Relaxed structures from a DFT study of WCl5 adsorbed on fluorinated monoclinic HfO2(-111), with 18.3 F per nm²

They can include metastable forms and reference structures, such as a clean host or a free molecule. Learned potentials proposed many of the starting structures, and made any amorphous part.

A slab (Cl5F48Hf36O48W, net moment 1 μB), relaxed in r2SCAN+rVV10 with the first 48 atoms held:
138
Lattice="11.8704 0 0 -4.9449 11.0328 0 0 0 32" pbc="T T F"
F 9.338 1.95 5.002
F 3.736 5.632 5
F -1.868 9.308 5
F 0.893 5.012 5.549
F 6.496 1.331 5.55
F 7.156 8.689 5.55
F 2.478 2.905 5.79
F 8.741 6.584 5.793
F 3.136 10.257 5.793
F -0.059 2.375 5.91
F 6.208 6.051 5.912
F 0.603 9.726 5.913
F 7.902 3.656 6.112
F 2.297 7.333 6.113
F -3.308 11.009 6.113
F 10.588 0.273 6.436
F 4.982 3.952 6.436
F -0.624 7.63 6.437
O 4.238 0.622 6.831
Hf 9.644 2.478 6.787
O -1.368 4.301 6.831
Hf 4.039 6.155 6.787
O 4.898 7.978 6.832
Hf -1.566 9.832 6.787
Hf 6.326 0.195 7.047
Hf 0.721 3.875 7.045
Hf 6.986 7.552 7.046
Hf 3.796 2.488 7.232
Hf -1.809 6.166 7.234
Hf 4.457 9.844 7.234
F 8.348 0.873 7.5
F 2.743 4.551 7.499
F -2.862 8.229 7.502
Hf 0.484 0.349 7.714
Hf 6.749 4.027 7.713
Hf 1.143 7.705 7.713
F 1.806 2.053 7.871
O 5.873 2.157 7.941
F 8.072 5.729 7.873
O 0.267 5.835 7.941
F 2.467 9.407 7.875
O 6.533 9.512 7.942
O -0.677 2.062 8.205
O 5.588 5.74 8.205
O -0.017 9.419 8.206
O 8.494 3.226 8.455
O 2.889 6.904 8.455
O -2.716 10.583 8.455
O 3.812 2.921 9.154
O -1.791 6.613 9.166
O 4.461 10.279 9.215
O 6.596 0.138 9.49
O 1.024 3.873 9.465
O 7.26 7.601 9.514
O 0.225 0.254 9.817
O 6.462 3.951 9.796
O 0.881 7.613 9.816
Hf 5.539 1.951 10.064
Hf -0.112 5.643 10.084
O -1.372 4.077 10.178
Hf 6.124 9.373 10.162
O 4.207 0.41 10.255
Hf -0.298 2.308 10.269
Hf 5.993 6.009 10.291
O 4.854 7.794 10.268
Hf 0.384 9.663 10.298
Hf 8.521 3.458 10.495
Hf 2.93 7.15 10.501
Hf -2.666 10.83 10.497
O 9.666 1.677 10.569
O 4.046 5.359 10.577
O -1.573 9.045 10.565
Hf 2.762 3.791 10.68
Hf -2.858 7.473 10.722
Hf 8.348 0.143 10.836
O 1.745 1.859 11.022
O 8.016 5.541 10.955
O 7.28 1.911 11.142
O 2.416 9.174 11.078
O 1.636 5.557 11.33
O -3.952 9.303 11.394
O 4.411 2.786 11.598
O -1.184 6.481 11.623
O 5.124 10.273 11.777
O 6.097 6.404 12.328
O -0.277 2.532 12.376
O 0.436 10.045 12.372
O 9.12 3.901 12.476
O 2.637 0.062 12.642
O 3.299 7.287 12.598
F 6.375 3.911 12.756
O 2.441 3.623 12.872
O -3.207 7.303 12.884
F 0.767 7.399 12.928
O 2.964 10.921 13.019
Hf 1.515 1.809 13.101
Hf 7.786 5.396 13.071
Hf 2.164 9.03 13.167
F 0.2 0.085 13.344
F 5.759 1.432 13.323
Hf 4.545 3.334 13.494
F -0.047 4.981 13.462
Hf 2.049 5.637 13.599
Hf -1.19 6.959 13.6
F 6.295 8.719 13.552
Hf -3.505 9.317 13.643
O -1.482 8.898 13.761
Hf 4.994 10.723 13.819
Hf -1.46 3.325 13.885
O 4.085 5.214 13.927
Hf 4.981 7.032 13.982
Hf -0.614 10.718 13.963
O 9.467 1.605 14.132
F 3.421 1.786 14.33
F 4.001 8.971 14.27
F -2.372 5.455 14.402
F 8.024 3.508 14.632
F 0.419 2.37 14.709
F 6.699 5.925 14.686
F 0.884 9.386 14.714
Hf 7.355 1.574 14.833
F 2.388 7.262 14.787
F -2.534 10.686 15.019
F 5.693 3.031 15.137
F 1.798 4.693 15.235
F -0.247 6.784 15.266
F -3.697 8.335 15.265
F 5.998 10.437 15.432
F 5.562 0.549 15.476
F 3.296 10.96 15.488
F -1.448 3.654 15.899
F 4.981 7.249 15.863
Cl 7.613 2.139 17.24
Cl 8.485 5.237 17.369
Cl 10.728 1.464 17.715
W 9.781 3.488 17.924
Cl -0.244 4.641 18.432
Cl 9.084 3.268 20.042

A slab (Cl5F48Hf36O48W, net moment 1 μB), relaxed in r2SCAN+rVV10 with the first 48 atoms held:
138
Lattice="11.8704 0 0 -4.9449 11.0328 0 0 0 32" pbc="T T F"
F 9.338 1.95 5.002
F 3.736 5.632 5
F -1.868 9.308 5
F 0.893 5.012 5.549
F 6.496 1.331 5.55
F 7.156 8.689 5.55
F 2.478 2.905 5.79
F 8.741 6.584 5.793
F 3.136 10.257 5.793
F -0.059 2.375 5.91
F 6.208 6.051 5.912
F 0.603 9.726 5.913
F 7.902 3.656 6.112
F 2.297 7.333 6.113
F -3.308 11.009 6.113
F 10.588 0.273 6.436
F 4.982 3.952 6.436
F -0.624 7.63 6.437
O 4.238 0.622 6.831
Hf 9.644 2.478 6.787
O -1.368 4.301 6.831
Hf 4.039 6.155 6.787
O 4.898 7.978 6.832
Hf -1.566 9.832 6.787
Hf 6.326 0.195 7.047
Hf 0.721 3.875 7.045
Hf 6.986 7.552 7.046
Hf 3.796 2.488 7.232
Hf -1.809 6.166 7.234
Hf 4.457 9.844 7.234
F 8.348 0.873 7.5
F 2.743 4.551 7.499
F -2.862 8.229 7.502
Hf 0.484 0.349 7.714
Hf 6.749 4.027 7.713
Hf 1.143 7.705 7.713
F 1.806 2.053 7.871
O 5.873 2.157 7.941
F 8.072 5.729 7.873
O 0.267 5.835 7.941
F 2.467 9.407 7.875
O 6.533 9.512 7.942
O -0.677 2.062 8.205
O 5.588 5.74 8.205
O -0.017 9.419 8.206
O 8.494 3.226 8.455
O 2.889 6.904 8.455
O -2.716 10.583 8.455
O 3.811 2.914 9.169
O -1.795 6.593 9.174
O 4.472 10.268 9.172
O 6.6 0.202 9.479
O 0.997 3.881 9.476
O 7.265 7.556 9.485
O 0.211 0.249 9.817
O 6.477 3.929 9.815
O 0.871 7.607 9.815
Hf 5.503 1.972 10.087
Hf -0.101 5.651 10.088
Hf 6.165 9.326 10.092
O 4.209 0.419 10.266
Hf -0.297 2.312 10.295
O -1.394 4.097 10.255
Hf 5.976 5.988 10.302
O 4.872 7.775 10.268
Hf 0.367 9.665 10.298
O 9.63 1.683 10.531
Hf 8.53 3.472 10.51
O 4.028 5.363 10.539
Hf 2.926 7.15 10.513
O -1.58 9.036 10.538
Hf -2.68 10.822 10.514
Hf 8.342 0.131 10.714
Hf 2.737 3.812 10.711
Hf -2.867 7.479 10.726
O 1.75 1.856 10.986
O 8.029 5.523 10.996
O 2.421 9.208 10.988
O 7.245 1.904 11.332
O 1.638 5.582 11.33
O -3.965 9.253 11.34
O 4.427 2.862 11.634
O -1.169 6.534 11.647
O 5.091 10.223 11.639
O -0.285 2.556 12.358
O 6.017 6.239 12.351
O 0.396 9.904 12.352
O 2.657 0.058 12.599
O 8.955 3.73 12.589
O 3.31 7.404 12.606
O 2.366 3.624 12.849
F 0.171 0.059 12.935
F 6.439 3.727 12.918
O -3.234 7.285 12.874
F 0.833 7.406 12.936
O 3.025 10.979 12.854
Hf 1.495 1.761 13.076
Hf 7.76 5.425 13.102
Hf 2.152 9.113 13.088
F 5.488 1.211 13.299
F -0.093 4.877 13.342
F 6.151 8.582 13.311
Hf 4.444 3.287 13.568
Hf -1.152 6.966 13.582
Hf 5.104 10.648 13.575
Hf 7.499 1.89 13.764
Hf 1.928 5.583 13.761
Hf -3.695 9.255 13.768
O 9.598 1.489 13.97
Hf -1.425 3.299 14.026
O 4.011 5.156 13.95
Hf 4.862 6.983 14.039
O -1.607 8.831 13.969
Hf -0.753 10.655 14.035
F 3.247 1.836 14.372
F -2.312 5.472 14.371
F 3.91 9.192 14.375
F 0.341 2.141 14.672
F 6.577 5.789 14.68
F 0.992 9.473 14.69
F 8.282 3.436 14.847
F 2.726 7.066 14.909
F -2.893 10.749 14.899
F 5.787 2.85 14.994
F 0.186 6.547 15.013
F 6.433 10.235 15.009
F 7.35 0.737 15.247
F 1.788 4.434 15.253
F 7.992 8.118 15.253
F 4.522 0.171 15.806
F 5.187 7.528 15.81
Cl -1.06 3.722 16.379
Cl 8.029 5.8 17.382
Cl 8.071 2.547 17.881
F -1.239 5.544 18.585
W 9.276 4.301 18.653
Cl -1.131 2.902 19.76
Cl 8.163 4.802 20.515
